Relaxed structures from a DFT study of Al(N(CH3)2)(CH3) adsorbed on Mo(110)

They can include metastable forms and reference structures, such as a clean host or a free molecule. Learned potentials proposed many of the starting structures, and made any amorphous part.

A slab (AlC3H9Mo64N), relaxed in rev-vdW-DF2 with the first 32 atoms held:
78
Lattice="10.9074 0 0 -3.6358 10.2836 0 0 0 25" pbc="T T F"
Mo 0 0 6
Mo 2.727 0 6
Mo 5.454 0 6
Mo 8.181 0 6
Mo -0.909 2.571 6
Mo 1.818 2.571 6
Mo 4.545 2.571 6
Mo 7.272 2.571 6
Mo -1.818 5.142 6
Mo 0.909 5.142 6
Mo 3.636 5.142 6
Mo 6.363 5.142 6
Mo -2.727 7.713 6
Mo 0 7.713 6
Mo 2.727 7.713 6
Mo 5.454 7.713 6
Mo 0.909 1.285 8.226
Mo 3.636 1.285 8.226
Mo 6.363 1.285 8.226
Mo 9.089 1.285 8.226
Mo 0 3.856 8.226
Mo 2.727 3.856 8.226
Mo 5.454 3.856 8.226
Mo 8.181 3.856 8.226
Mo -0.909 6.427 8.226
Mo 1.818 6.427 8.226
Mo 4.545 6.427 8.226
Mo 7.272 6.427 8.226
Mo -1.818 8.998 8.226
Mo 0.909 8.998 8.226
Mo 3.636 8.998 8.226
Mo 6.363 8.998 8.226
Mo 1.821 2.579 10.439
Mo 3.647 5.159 10.438
Mo 2.711 0.01 10.473
Mo 5.447 0.003 10.464
Mo 8.175 0.001 10.464
Mo -0.895 2.558 10.472
Mo 4.548 2.57 10.464
Mo 7.275 2.571 10.457
Mo -1.813 5.137 10.464
Mo 0.907 5.147 10.461
Mo 6.368 5.14 10.463
Mo -2.723 7.708 10.465
Mo -0.002 7.716 10.456
Mo 2.724 7.717 10.461
Mo 5.456 7.717 10.462
Mo 7.27 10.282 10.461
Mo 3.632 1.32 12.614
Mo 6.363 1.284 12.6
Mo 9.056 1.285 12.598
Mo 5.466 3.843 12.608
Mo 0.03 3.862 12.616
Mo 2.74 3.868 12.598
Mo 8.189 3.863 12.602
Mo -0.911 6.424 12.601
Mo 1.799 6.433 12.605
Mo 4.534 6.411 12.592
Mo 7.267 6.418 12.605
Mo -1.81 8.962 12.6
Mo 0.915 9.007 12.598
Mo 3.63 8.992 12.604
Mo 6.34 8.966 12.574
Mo 0.884 1.244 12.739
Al 1.825 2.775 14.839
N 0.845 1.097 14.97
H 9.847 2.012 15.209
H 2.654 0.015 15.275
H -2.464 9.289 15.273
H 9.851 0.23 15.408
C 10.424 1.159 15.604
C -2.039 10.273 15.582
C 2.243 3.466 16.638
H 2.828 4.394 16.58
H 1.546 0.039 16.686
H -0.392 1.28 16.701
H 2.821 2.727 17.215
H 1.313 3.679 17.192

A slab (AlC3H9Mo64N), relaxed in rev-vdW-DF2 with the first 32 atoms held:
78
Lattice="10.9074 0 0 -3.6358 10.2836 0 0 0 25" pbc="T T F"
Mo 0 0 6
Mo 2.727 0 6
Mo 5.454 0 6
Mo 8.181 0 6
Mo -0.909 2.571 6
Mo 1.818 2.571 6
Mo 4.545 2.571 6
Mo 7.272 2.571 6
Mo -1.818 5.142 6
Mo 0.909 5.142 6
Mo 3.636 5.142 6
Mo 6.363 5.142 6
Mo -2.727 7.713 6
Mo 0 7.713 6
Mo 2.727 7.713 6
Mo 5.454 7.713 6
Mo 0.909 1.285 8.226
Mo 3.636 1.285 8.226
Mo 6.363 1.285 8.226
Mo 9.089 1.285 8.226
Mo 0 3.856 8.226
Mo 2.727 3.856 8.226
Mo 5.454 3.856 8.226
Mo 8.181 3.856 8.226
Mo -0.909 6.427 8.226
Mo 1.818 6.427 8.226
Mo 4.545 6.427 8.226
Mo 7.272 6.427 8.226
Mo -1.818 8.998 8.226
Mo 0.909 8.998 8.226
Mo 3.636 8.998 8.226
Mo 6.363 8.998 8.226
Mo 5.46 0.006 10.439
Mo 7.284 2.587 10.438
Mo 0.004 0 10.456
Mo 8.187 0.001 10.46
Mo -0.904 2.57 10.461
Mo 1.823 2.566 10.464
Mo 4.543 2.573 10.465
Mo -1.815 5.146 10.462
Mo 0.912 5.137 10.464
Mo 3.634 5.145 10.457
Mo 6.359 5.146 10.463
Mo -0.001 7.711 10.46
Mo 2.71 7.721 10.472
Mo 5.447 7.716 10.464
Mo 8.175 7.715 10.465
Mo -0.895 10.271 10.473
Mo 0.915 1.295 12.598
Mo 3.67 1.294 12.614
Mo 6.369 1.302 12.598
Mo 9.101 1.27 12.605
Mo -0.004 3.849 12.603
Mo 8.169 3.841 12.592
Mo 2.725 3.856 12.6
Mo 5.437 3.863 12.609
Mo -0.932 6.396 12.575
Mo 1.828 6.396 12.597
Mo 4.548 6.437 12.602
Mo 7.265 6.419 12.605
Mo -1.855 8.993 12.6
Mo 3.631 9.027 12.616
Mo 6.36 8.995 12.6
Mo 0.878 8.96 12.739
Al 5.654 0.067 14.839
N 0.747 8.88 14.97
H 2.23 7.374 15.213
H -1.34 8.513 15.266
H -0.863 10.242 15.272
H 0.542 6.802 15.413
C 1.235 7.645 15.606
C -0.547 9.233 15.578
C 6.185 0.674 16.638
H 6.864 1.536 16.581
H 1.32 7.773 16.703
H -0.487 9.198 16.683
H 5.302 0.967 17.23
H 3.067 10.147 17.177

A slab (AlC3H9Mo64N), relaxed in rev-vdW-DF2 with the first 32 atoms held:
78
Lattice="10.9074 0 0 -3.6358 10.2836 0 0 0 25" pbc="T T F"
Mo 0 0 6
Mo 2.727 0 6
Mo 5.454 0 6
Mo 8.181 0 6
Mo -0.909 2.571 6
Mo 1.818 2.571 6
Mo 4.545 2.571 6
Mo 7.272 2.571 6
Mo -1.818 5.142 6
Mo 0.909 5.142 6
Mo 3.636 5.142 6
Mo 6.363 5.142 6
Mo -2.727 7.713 6
Mo 0 7.713 6
Mo 2.727 7.713 6
Mo 5.454 7.713 6
Mo 0.909 1.285 8.226
Mo 3.636 1.285 8.226
Mo 6.363 1.285 8.226
Mo 9.089 1.285 8.226
Mo 0 3.856 8.226
Mo 2.727 3.856 8.226
Mo 5.454 3.856 8.226
Mo 8.181 3.856 8.226
Mo -0.909 6.427 8.226
Mo 1.818 6.427 8.226
Mo 4.545 6.427 8.226
Mo 7.272 6.427 8.226
Mo -1.818 8.998 8.226
Mo 0.909 8.998 8.226
Mo 3.636 8.998 8.226
Mo 6.363 8.998 8.226
Mo 5.47 0.011 10.437
Mo 9.085 5.123 10.438
Mo 2.731 0.003 10.458
Mo 8.184 0.001 10.458
Mo -0.908 2.567 10.458
Mo 1.815 2.574 10.463
Mo 4.544 2.572 10.468
Mo 7.274 2.569 10.459
Mo 0.909 5.143 10.461
Mo 3.63 5.146 10.474
Mo 6.361 5.142 10.469
Mo -0.015 7.723 10.459
Mo 2.726 7.713 10.461
Mo 5.45 7.715 10.463
Mo 8.18 7.708 10.458
Mo -3.617 10.27 10.484
Mo 0.902 1.315 12.588
Mo 3.635 1.296 12.594
Mo 6.364 1.269 12.595
Mo 9.071 1.298 12.607
Mo 0.009 3.862 12.612
Mo 2.725 3.867 12.604
Mo 5.461 3.852 12.607
Mo 8.197 3.861 12.595
Mo -0.927 6.401 12.578
Mo 1.798 6.441 12.635
Mo 4.533 6.425 12.604
Mo 7.261 6.424 12.594
Mo 0.929 9.024 12.578
Mo 3.633 8.987 12.612
Mo 6.332 8.995 12.588
Mo -1.822 9 12.778
Al -0.298 7.925 14.806
N -1.924 9.075 14.976
H 2.885 0.541 15.277
H 7.728 7.385 15.286
H 1.117 0.795 15.424
H 6.897 8.967 15.431
C 1.947 0.086 15.634
C 7.843 8.422 15.641
H 1.233 6.825 16.56
C 0.343 7.469 16.609
H -2.921 8.407 16.738
H -1.624 10.245 16.733
H -0.436 6.934 17.177
H 0.608 8.379 17.17

A slab (AlC3H9Mo64N), relaxed in rev-vdW-DF2 with the first 32 atoms held:
78
Lattice="10.9074 0 0 -3.6358 10.2836 0 0 0 25" pbc="T T F"
Mo 0 0 6
Mo 2.727 0 6
Mo 5.454 0 6
Mo 8.181 0 6
Mo -0.909 2.571 6
Mo 1.818 2.571 6
Mo 4.545 2.571 6
Mo 7.272 2.571 6
Mo -1.818 5.142 6
Mo 0.909 5.142 6
Mo 3.636 5.142 6
Mo 6.363 5.142 6
Mo -2.727 7.713 6
Mo 0 7.713 6
Mo 2.727 7.713 6
Mo 5.454 7.713 6
Mo 0.909 1.285 8.226
Mo 3.636 1.285 8.226
Mo 6.363 1.285 8.226
Mo 9.089 1.285 8.226
Mo 0 3.856 8.226
Mo 2.727 3.856 8.226
Mo 5.454 3.856 8.226
Mo 8.181 3.856 8.226
Mo -0.909 6.427 8.226
Mo 1.818 6.427 8.226
Mo 4.545 6.427 8.226
Mo 7.272 6.427 8.226
Mo -1.818 8.998 8.226
Mo 0.909 8.998 8.226
Mo 3.636 8.998 8.226
Mo 6.363 8.998 8.226
Mo 1.808 2.546 10.428
Mo 5.45 0.001 10.457
Mo 8.179 0.005 10.466
Mo -0.908 2.574 10.465
Mo 4.543 2.575 10.466
Mo 7.268 2.575 10.465
Mo 0.912 5.137 10.473
Mo 6.354 5.144 10.463
Mo 9.088 5.14 10.456
Mo 3.626 5.16 10.472
Mo -2.722 7.712 10.458
Mo 0.013 7.702 10.47
Mo 2.736 7.71 10.464
Mo 5.459 7.717 10.46
Mo -0.907 10.281 10.456
Mo 7.265 10.272 10.465
Mo 0.917 1.289 12.592
Mo 3.643 1.274 12.615
Mo 6.361 1.286 12.605
Mo 9.089 1.287 12.607
Mo -0.001 3.848 12.594
Mo 2.726 3.804 12.598
Mo 5.443 3.83 12.613
Mo 8.168 3.846 12.601
Mo -0.945 6.427 12.598
Mo 7.31 6.423 12.583
Mo -1.825 9.006 12.602
Mo 0.901 9.024 12.598
Mo 3.637 9.029 12.584
Mo 6.374 9.012 12.592
Mo 1.755 6.462 12.715
Mo 4.58 6.474 12.655
Al 3.215 5.29 14.691
H 5.515 6.782 14.667
N 1.659 6.401 15.024
H 0.36 4.728 15.223
H -0.463 6.324 15.291
H 2.754 8.198 15.323
C 4.855 6.205 15.387
H 0.981 8.378 15.438
C 0.456 5.767 15.581
C 1.834 7.709 15.674
H 5.537 5.458 15.821
H 4.584 6.952 16.15
H 0.496 5.751 16.689
H 1.882 7.601 16.775

A slab (AlC3H9Mo64N), relaxed in rev-vdW-DF2 with the first 32 atoms held:
78
Lattice="10.9074 0 0 -3.6358 10.2836 0 0 0 25" pbc="T T F"
Mo 0 0 6
Mo 2.727 0 6
Mo 5.454 0 6
Mo 8.181 0 6
Mo -0.909 2.571 6
Mo 1.818 2.571 6
Mo 4.545 2.571 6
Mo 7.272 2.571 6
Mo -1.818 5.142 6
Mo 0.909 5.142 6
Mo 3.636 5.142 6
Mo 6.363 5.142 6
Mo -2.727 7.713 6
Mo 0 7.713 6
Mo 2.727 7.713 6
Mo 5.454 7.713 6
Mo 0.909 1.285 8.226
Mo 3.636 1.285 8.226
Mo 6.363 1.285 8.226
Mo 9.089 1.285 8.226
Mo 0 3.856 8.226
Mo 2.727 3.856 8.226
Mo 5.454 3.856 8.226
Mo 8.181 3.856 8.226
Mo -0.909 6.427 8.226
Mo 1.818 6.427 8.226
Mo 4.545 6.427 8.226
Mo 7.272 6.427 8.226
Mo -1.818 8.998 8.226
Mo 0.909 8.998 8.226
Mo 3.636 8.998 8.226
Mo 6.363 8.998 8.226
Mo 2.73 7.705 10.447
Mo 5.449 0.008 10.472
Mo 8.168 0.009 10.466
Mo 10.902 0.001 10.464
Mo 1.812 2.557 10.457
Mo 4.541 2.563 10.48
Mo 7.263 2.582 10.464
Mo 9.993 2.568 10.454
Mo -1.812 5.139 10.463
Mo 0.914 5.137 10.458
Mo 3.651 5.137 10.465
Mo 6.372 5.153 10.451
Mo -2.726 7.717 10.468
Mo 0.007 7.709 10.466
Mo 5.45 7.719 10.46
Mo -0.919 10.274 10.453
Mo 0.897 1.278 12.597
Mo 9.062 1.278 12.601
Mo -0.02 3.848 12.608
Mo 2.658 3.859 12.621
Mo 8.215 3.859 12.607
Mo -0.909 6.423 12.611
Mo 1.818 6.399 12.615
Mo 4.521 6.464 12.597
Mo 7.308 6.463 12.573
Mo 0.901 8.944 12.562
Mo -1.829 8.996 12.599
Mo 3.647 8.967 12.598
Mo 6.357 9.001 12.609
Mo 6.341 1.231 12.658
Mo 3.631 1.279 12.672
Mo 5.543 3.932 12.652
H 5.968 0.59 14.663
Al 4.061 2.915 14.651
C 4.885 0.917 14.805
H 0.69 10.27 14.996
N 5.531 4.026 15.061
H 4.259 5.735 15.155
H 7.052 2.564 15.37
H 7.61 4.254 15.447
H 6.009 6.082 15.363
C 5.202 5.361 15.594
C 6.774 3.571 15.705
H 4.954 1.371 15.83
H 5.072 5.328 16.694
H 6.671 3.576 16.808
